Relaxed structures: Fm-3m Ag(100) on P213 FeSi(110)

10 cells of Ag(100) on 3 of FeSi(110), with [01-3] along [1-10]; the film is strained by +2.2% and −3.6% in the plane and +1.2% along its normal. The learned potential PET-MAD placed the film on the substrate, for up to three pairs of terminations. DFT then relaxed up to 6 Å on each side of the interface, with the rest of the substrate held and the rest of the film rigid, and the same atoms of each slab alone.

The interface (Ag60Fe96Si96), relaxed in r2SCAN+rVV10:
252
Lattice="0 6.2207 0 -13.196 0 0 0 0 50.4" pbc="T T F"
Si -10.541 6.091 7.054
Si -6.142 6.091 7.054
Si -1.744 6.091 7.054
Si -11.45 3.683 7.649
Si -7.052 3.683 7.649
Si -2.653 3.683 7.649
Fe -12.73 5.555 7.628
Fe -8.331 5.555 7.628
Fe -3.933 5.555 7.628
Fe -9.27 3.19 8.28
Fe -4.872 3.19 8.28
Fe -0.473 3.19 8.28
Fe -11.467 1.525 8.439
Fe -7.068 1.525 8.439
Fe -2.67 1.525 8.439
Si -9.217 1.023 8.965
Si -4.818 1.023 8.965
Si -0.42 1.023 8.965
Fe -10.496 5.338 9.188
Fe -6.097 5.338 9.188
Fe -1.699 5.338 9.188
Si -12.788 4.687 9.715
Si -8.389 4.687 9.715
Si -3.991 4.687 9.715
Si -10.591 3.083 10.088
Si -6.192 3.083 10.088
Si -1.794 3.083 10.088
Si -11.395 0.586 10.661
Si -6.997 0.586 10.661
Si -2.598 0.586 10.661
Fe -12.715 2.402 10.655
Fe -8.316 2.402 10.655
Fe -3.917 2.402 10.655
Fe -9.289 0.006 11.37
Fe -4.89 0.006 11.37
Fe -0.491 0.006 11.37
Fe -11.488 4.657 11.537
Fe -7.09 4.657 11.537
Fe -2.691 4.657 11.537
Fe -10.504 2.252 12.213
Fe -6.105 2.252 12.213
Fe -1.706 2.252 12.213
Si -9.202 4.094 12.217
Si -4.803 4.094 12.217
Si -0.405 4.094 12.217
Si -12.795 1.555 12.777
Si -8.396 1.555 12.777
Si -3.997 1.555 12.777
Si -10.595 0 13.197
Si -6.197 0 13.197
Si -1.798 0 13.197
Si -11.398 3.678 13.765
Si -6.999 3.678 13.765
Si -2.601 3.678 13.765
Fe -12.699 5.518 13.765
Fe -8.301 5.518 13.765
Fe -3.902 5.518 13.765
Fe -9.294 3.11 14.467
Fe -4.895 3.11 14.467
Fe -0.497 3.11 14.467
Fe -11.493 1.555 14.618
Fe -7.095 1.555 14.618
Fe -2.696 1.555 14.618
Si -9.199 0.988 15.32
Si -4.8 0.988 15.32
Si -0.401 0.988 15.32
Fe -10.5 5.368 15.32
Fe -6.101 5.368 15.32
Fe -1.703 5.368 15.32
Si -12.795 4.665 15.887
Si -8.396 4.665 15.887
Si -3.997 4.665 15.887
Si -10.595 3.11 16.308
Si -6.197 3.11 16.308
Si -1.798 3.11 16.308
Si -11.398 0.568 16.875
Si -6.999 0.568 16.875
Si -2.601 0.568 16.875
Fe -12.699 2.408 16.875
Fe -8.301 2.408 16.875
Fe -3.902 2.408 16.875
Fe -9.294 0 17.577
Fe -4.895 0 17.577
Fe -0.497 0 17.577
Fe -11.493 4.665 17.728
Fe -7.095 4.665 17.728
Fe -2.696 4.665 17.728
Fe -10.5 2.257 18.43
Fe -6.101 2.257 18.43
Fe -1.703 2.257 18.43
Si -9.199 4.098 18.43
Si -4.8 4.098 18.43
Si -0.401 4.098 18.43
Si -12.795 1.555 18.998
Si -8.396 1.555 18.998
Si -3.997 1.555 18.998
Si -10.595 0 19.418
Si -6.197 0 19.418
Si -1.798 0 19.418
Si -11.398 3.678 19.985
Si -6.999 3.678 19.985
Si -2.601 3.678 19.985
Fe -12.699 5.518 19.985
Fe -8.301 5.518 19.985
Fe -3.902 5.518 19.985
Fe -9.294 3.11 20.688
Fe -4.895 3.11 20.688
Fe -0.497 3.11 20.688
Fe -11.493 1.555 20.838
Fe -7.095 1.555 20.838
Fe -2.696 1.555 20.838
Si -9.199 0.988 21.541
Si -4.8 0.988 21.541
Si -0.401 0.988 21.541
Fe -10.5 5.368 21.541
Fe -6.101 5.368 21.541
Fe -1.703 5.368 21.541
Si -12.795 4.665 22.108
Si -8.396 4.665 22.108
Si -3.997 4.665 22.108
Si -10.595 3.11 22.528
Si -6.197 3.11 22.528
Si -1.798 3.11 22.528
Si -11.398 0.568 23.096
Si -6.999 0.568 23.096
Si -2.601 0.568 23.096
Fe -12.699 2.408 23.096
Fe -8.301 2.408 23.096
Fe -3.902 2.408 23.096
Fe -9.294 0 23.798
Fe -4.895 0 23.798
Fe -0.497 0 23.798
Fe -11.493 4.665 23.949
Fe -7.095 4.665 23.949
Fe -2.696 4.665 23.949
Fe -10.5 2.257 24.651
Fe -6.101 2.257 24.651
Fe -1.703 2.257 24.651
Si -9.199 4.098 24.651
Si -4.8 4.098 24.651
Si -0.401 4.098 24.651
Si -12.795 1.555 25.218
Si -8.396 1.555 25.218
Si -3.997 1.555 25.218
Si -10.595 0 25.638
Si -6.197 0 25.638
Si -1.798 0 25.638
Si -11.404 3.679 26.209
Si -7.009 3.678 26.208
Si -2.604 3.678 26.205
Fe -12.698 5.52 26.201
Fe -8.305 5.522 26.2
Fe -3.905 5.518 26.194
Fe -9.295 3.12 26.89
Fe -4.896 3.112 26.885
Fe -0.492 3.114 26.893
Fe -7.094 1.549 27.049
Fe -2.691 1.548 27.047
Fe -11.49 1.55 27.057
Si -4.801 0.965 27.749
Fe -1.713 5.366 27.746
Si -9.196 0.975 27.768
Si -0.392 0.968 27.772
Fe -10.51 5.372 27.766
Fe -6.122 5.36 27.752
Si -12.791 4.691 28.343
Si -8.389 4.699 28.344
Si -3.996 4.682 28.326
Si -10.602 3.112 28.715
Si -6.187 3.1 28.719
Si -1.805 3.104 28.707
Fe -8.293 2.446 29.24
Fe -3.905 2.421 29.243
Fe -12.709 2.43 29.274
Si -7.021 0.543 29.403
Si -2.603 0.543 29.369
Si -11.405 0.554 29.42
Fe -9.275 0.05 30.016
Fe -4.895 6.206 29.953
Fe -0.49 6.219 30.014
Fe -2.683 4.619 30.143
Fe -11.473 4.622 30.165
Fe -7.062 4.603 30.178
Fe -6.103 2.234 30.84
Fe -10.509 2.293 30.828
Fe -1.758 2.279 30.829
Si -4.815 4.083 30.796
Si -0.449 4.1 30.787
Si -9.221 4.152 30.791
Si -3.914 1.519 31.275
Si -12.798 1.597 31.344
Si -8.323 1.738 31.323
Ag -5.982 5.866 32.474
Ag -12.847 5.546 32.757
Ag -7.425 3.491 32.93
Ag -3.268 4.209 32.863
Ag -8.795 0.103 33.01
Ag -2.212 0.579 32.963
Ag -10.427 4.128 33.019
Ag -0.754 2.999 33.235
Ag -11.29 1.555 33.29
Ag -4.974 2.029 33.376
Ag -4.15 6.098 35.019
Ag -6.875 1.081 35.076
Ag -9.389 2.335 35.119
Ag -1.559 4.906 35.102
Ag -0.2 1.063 35.172
Ag -2.844 2.406 35.159
Ag -12.121 3.619 35.207
Ag -5.602 3.803 35.208
Ag -8.19 4.843 35.223
Ag -10.757 5.998 35.22
Ag -4.851 1.758 37.126
Ag -8.815 0.507 37.232
Ag -2.228 0.509 37.204
Ag -11.442 1.728 37.199
Ag -7.47 2.978 37.215
Ag -0.908 2.993 37.197
Ag -10.126 4.19 37.249
Ag -3.545 4.257 37.199
Ag -12.787 5.472 37.249
Ag -6.176 5.536 37.248
Ag -6.835 1.126 39.269
Ag -0.237 1.126 39.269
Ag -9.474 2.371 39.269
Ag -2.876 2.371 39.269
Ag -12.113 3.615 39.269
Ag -5.515 3.615 39.269
Ag -8.155 4.859 39.269
Ag -1.557 4.859 39.269
Ag -10.794 6.103 39.269
Ag -4.196 6.103 39.269
Ag -8.82 0.5 41.34
Ag -2.222 0.5 41.34
Ag -11.459 1.744 41.34
Ag -4.861 1.744 41.34
Ag -7.5 2.988 41.34
Ag -0.902 2.988 41.34
Ag -10.139 4.232 41.34
Ag -3.541 4.232 41.34
Ag -12.778 5.477 41.34
Ag -6.18 5.477 41.34
Ag -6.84 1.124 43.374
Ag -0.242 1.124 43.374
Ag -9.48 2.368 43.374
Ag -2.882 2.368 43.374
Ag -12.119 3.612 43.374
Ag -5.521 3.612 43.374
Ag -8.16 4.856 43.374
Ag -1.562 4.856 43.374
Ag -10.799 6.1 43.374
Ag -4.201 6.1 43.374

The strained slab of Fm-3m Ag(100) alone (Ag60), relaxed in r2SCAN+rVV10:
60
Lattice="0 6.2207 0 -13.196 0 0 0 0 24" pbc="T T F"
Ag -8.822 0.496 6.861
Ag -2.224 0.496 6.861
Ag -11.461 1.741 6.861
Ag -4.863 1.741 6.861
Ag -7.503 2.985 6.861
Ag -0.904 2.985 6.861
Ag -10.142 4.229 6.861
Ag -3.544 4.229 6.861
Ag -12.781 5.473 6.861
Ag -6.183 5.473 6.861
Ag -6.842 1.117 8.895
Ag -0.245 1.117 8.895
Ag -9.482 2.361 8.895
Ag -2.884 2.361 8.895
Ag -12.121 3.606 8.895
Ag -5.523 3.606 8.895
Ag -8.162 4.85 8.895
Ag -1.564 4.85 8.895
Ag -10.801 6.094 8.895
Ag -4.203 6.094 8.895
Ag -8.821 0.495 10.966
Ag -2.223 0.495 10.966
Ag -11.46 1.739 10.966
Ag -4.862 1.739 10.966
Ag -7.501 2.983 10.966
Ag -0.903 2.983 10.966
Ag -10.14 4.227 10.966
Ag -3.542 4.227 10.966
Ag -12.78 5.471 10.966
Ag -6.181 5.471 10.966
Ag -6.84 1.117 13.034
Ag -0.242 1.117 13.034
Ag -9.479 2.361 13.034
Ag -2.881 2.361 13.034
Ag -12.118 3.606 13.034
Ag -5.52 3.606 13.034
Ag -8.159 4.85 13.034
Ag -1.561 4.85 13.034
Ag -10.799 6.094 13.034
Ag -4.2 6.094 13.034
Ag -8.824 0.491 15.106
Ag -2.226 0.491 15.106
Ag -11.463 1.735 15.106
Ag -4.866 1.735 15.106
Ag -7.505 2.979 15.106
Ag -0.907 2.979 15.106
Ag -10.144 4.223 15.106
Ag -3.546 4.223 15.106
Ag -12.783 5.468 15.106
Ag -6.185 5.468 15.106
Ag -6.845 1.115 17.139
Ag -0.247 1.115 17.139
Ag -9.484 2.359 17.139
Ag -2.886 2.359 17.139
Ag -12.123 3.603 17.139
Ag -5.526 3.603 17.139
Ag -8.165 4.847 17.139
Ag -1.567 4.847 17.139
Ag -10.804 6.091 17.139
Ag -4.206 6.091 17.139
